Relaxed crystal structures

Sc5SiSe5 (Cm), relaxed in r2SCAN:
{"group": "Cm", "cell": {"a": 6.688, "b": 11.564, "c": 6.682, "beta": 109.71}, "sites": [["Sc", "2a", 0, 0, 0], ["Sc", "4b", -0.0204, 0.3389, 0.0023], ["Sc", "4b", -0.0024, 0.1613, 0.516], ["Si", "2a", 0.2428, 0, 0.7537], ["Se", "2a", 0.746, 0, 0.2536], ["Se", "4b", 0.2398, 0.3334, 0.7575], ["Se", "4b", 0.7376, 0.3297, 0.2571]]}
